Relaxed surfaces of Be4Te3Se (P-43m)

Miller indices refer to the conventional cell with roughly a = 5.5 Å. A slab's termination, or an adsorbate's site, needn't be the most stable one. Unless it was free, the lattice is the bulk crystal's, which may come from another functional.

A (110) slab (12 Be, 3 Se and 9 Te atoms), relaxed in r2SCAN+rVV10 with the first 8 atoms held:
24
Lattice="5.5202 0 0 0 7.8067 0 0 0 24.1013" pbc="T T F"
Be 1.321 3.903 11.033
Te 2.76 1.952 11.116
Te 2.76 5.855 11.116
Be 1.321 0 11.199
Se 0 0 13.068
Be 4.199 1.869 13.068
Te 0 3.903 13.068
Be 4.199 5.938 13.068
Te 2.834 2.013 7.03
Te 2.834 5.794 7.03
Be 1.8 0 7.667
Be 1.61 3.903 7.759
Be 4.166 2.042 9.09
Be 4.166 5.764 9.09
Te 5.503 0 9.169
Se 5.491 3.903 9.2
Be 1.272 0 15.006
Te 2.742 1.936 15.031
Te 2.742 5.87 15.031
Be 1.329 3.903 15.109
Be 4.56 2.03 16.545
Be 4.56 5.777 16.545
Se 0.061 3.903 16.954
Te 0.119 0 17.177

A (210) slab (40 Be, 10 Se and 30 Te atoms), relaxed in r2SCAN+rVV10:
80
Lattice="11.0403 0 0 0 12.3435 0 0 0 26.6035" pbc="T T F"
Te 2.907 1.096 7.085
Se 11.022 7.377 7.142
Te 2.799 4.93 8.141
Te 8.312 4.877 8.064
Be 10.135 8.948 8.105
Te 5.704 11.237 8.143
Te 0.008 11.143 8.186
Be 4.912 1.085 8.272
Be 1.761 2.819 8.264
Be 3.362 11.529 8.615
Be 1.306 6.878 8.724
Be 6.435 4.269 9.221
Be 7.338 6.584 9.321
Be 10.029 0.511 9.358
Te 2.765 8.82 9.392
Se 11.028 2.467 9.583
Te 8.25 8.699 9.614
Se 5.417 2.523 9.823
Be 3.937 4.274 10.136
Be 9.674 4.31 10.101
Be 6.729 10.534 10.21
Be 1.162 10.406 10.279
Te 8.229 0.024 10.821
Te 0.002 6.191 10.789
Te 5.475 6.157 10.801
Te 2.66 12.25 10.86
Be 4.043 8.31 11.332
Be 1.297 1.863 11.364
Be 6.856 1.896 11.483
Be 9.674 8.058 11.525
Se 5.491 9.888 12.022
Te 2.663 3.723 12.095
Te 8.29 3.739 12.058
Se 10.939 9.854 12.094
Be 4.175 11.617 12.63
Be 9.66 11.635 12.672
Be 1.221 5.55 12.762
Be 6.798 5.513 12.811
Te 2.719 7.429 13.222
Te 5.471 1.23 13.327
Te 10.991 1.239 13.276
Te 8.24 7.383 13.381
Be 1.277 9.299 13.792
Be 6.741 9.263 13.841
Be 4.14 3.178 13.931
Be 9.696 3.195 13.973
Se 5.419 4.958 14.509
Te 2.77 11.073 14.545
Te 8.183 11.089 14.509
Se 11.011 4.924 14.582
Be 1.336 0.573 15.12
Be 4.154 6.754 15.078
Be 6.817 0.606 15.24
Be 9.563 6.502 15.271
Te 8.18 2.562 15.743
Te 2.708 2.445 15.783
Te 5.522 8.621 15.814
Te 10.996 8.655 15.803
Be 6.683 4.406 16.325
Be 1.209 4.278 16.394
Be 4.154 10.502 16.503
Be 9.457 10.538 16.468
Se 10.937 12.289 16.781
Se 5.508 0.002 17.02
Te 2.73 6.114 16.99
Be 4.509 1.958 17.245
Te 8.285 5.992 17.212
Be 1.818 8.229 17.283
Be 0.915 10.543 17.382
Be 6.826 7.934 17.88
Be 8.882 3.284 17.988
Be 10.432 1.384 18.332
Be 7.282 11.993 18.339
Te 5.528 3.67 18.417
Te 0.183 3.575 18.46
Be 4.615 5.864 18.498
Te 2.792 9.935 18.539
Te 8.32 9.882 18.463
Te 8.427 1.372 19.518
Se 5.502 7.435 19.462

A (331) slab (36 Be, 9 Se and 27 Te atoms), relaxed in r2SCAN+rVV10 with the first 24 atoms held:
72
Lattice="7.8067 0 0 3.9034 17.0143 0 0 0 24.8021" pbc="T T F"
Be 7.807 16.976 10.929
Be 2.035 8.564 11.037
Be 5.772 8.564 11.037
Be 3.903 16.938 11.091
Te 1.952 1.343 11.34
Te 5.855 1.343 11.34
Se 3.903 9.85 11.34
Te 7.807 9.85 11.34
Be 3.903 5.335 12.196
Be 5.772 13.937 12.303
Be 9.841 13.937 12.303
Be 7.807 5.297 12.357
Te 1.952 6.716 12.606
Te 5.855 6.716 12.606
Se 3.903 15.223 12.606
Te 7.807 15.223 12.606
Be 3.903 10.708 13.462
Be 1.869 2.296 13.57
Be 5.938 2.296 13.57
Be 7.807 10.67 13.624
Te 3.903 3.582 13.873
Se 7.807 3.582 13.873
Te 5.855 12.089 13.873
Te 9.758 12.089 13.873
Te 2.012 2.361 7.312
Te 5.794 2.361 7.312
Te 3.903 10.898 7.327
Se 7.807 10.776 7.524
Be 7.807 1.243 7.697
Be 5.929 9.732 7.692
Be 9.684 9.732 7.692
Be 3.903 1.045 7.756
Te 1.984 7.549 8.619
Te 5.823 7.549 8.619
Te 3.903 16.088 8.613
Se 7.807 16.089 8.726
Be 5.949 14.956 8.921
Be 9.665 14.956 8.921
Be 3.903 6.242 9.001
Be 7.807 6.406 8.987
Be 2.046 3.12 9.684
Be 5.761 3.12 9.684
Be 7.807 11.564 9.654
Be 3.903 11.487 9.756
Se 3.903 4.396 10.05
Te 5.851 12.931 10.03
Te 9.763 12.931 10.03
Te 7.807 4.385 10.063
Be 3.903 16.036 14.88
Be 1.865 7.633 14.971
Be 5.941 7.633 14.971
Be 7.807 16 15.004
Te 1.946 0.429 15.128
Te 5.861 0.429 15.128
Se 7.807 8.943 15.061
Te 3.903 8.952 15.095
Be 7.807 4.534 16.154
Be 3.903 4.58 16.243
Be 5.944 13.139 16.238
Be 9.669 13.139 16.238
Se 7.807 14.335 16.378
Te 1.919 5.904 16.568
Te 5.888 5.904 16.568
Te 3.903 14.409 16.567
Be 7.807 10.233 16.857
Be 2.03 1.914 17.01
Be 5.776 1.914 17.01
Be 3.903 10.409 16.98
Se 3.903 2.792 17.62
Te 5.917 11.236 17.822
Te 9.697 11.236 17.822
Te 7.807 2.767 17.873

A (211) slab (20 Be, 5 Se and 15 Te atoms), relaxed in r2SCAN+rVV10 with the first 12 atoms held:
40
Lattice="7.8067 0 0 0 9.5612 0 0 0 25.5759" pbc="T T F"
Te 1.952 3.187 11.637
Te 5.855 3.187 11.637
Be 1.869 5.611 11.685
Be 5.938 5.611 11.685
Be 3.903 8.798 12.668
Se 0 6.374 12.764
Te 3.903 6.374 12.764
Be 0 8.663 12.764
Te 1.952 0 13.891
Te 5.855 0 13.891
Be 2.035 2.424 13.939
Be 5.772 2.424 13.939
Te 1.852 9.51 6.961
Be 1.817 2.123 7.74
Te 4.014 2.977 8.075
Se 7.761 3.108 8.312
Be 0.093 5.157 8.748
Be 3.886 5.168 8.761
Be 2.027 8.878 9.171
Te 5.877 6.371 9.266
Te 1.98 6.402 9.355
Be 5.725 8.695 9.845
Be 3.92 2.303 10.412
Be 7.801 2.422 10.417
Te 0.015 9.542 10.485
Se 3.857 9.559 10.509
Be 0.034 5.798 14.878
Se 3.889 3.206 15.009
Te 7.79 3.196 15.038
Be 4.021 5.467 15.084
Te 2.04 6.453 16.124
Be 5.923 8.826 16.258
Be 1.883 8.912 16.285
Te 6.003 6.268 16.373
Be 3.329 2.289 16.937
Be 0.556 4.828 16.991
Be 0.357 1.909 17.091
Se 7.786 9.434 17.305
Te 3.916 0.085 17.485
Te 1.664 3.276 18.462
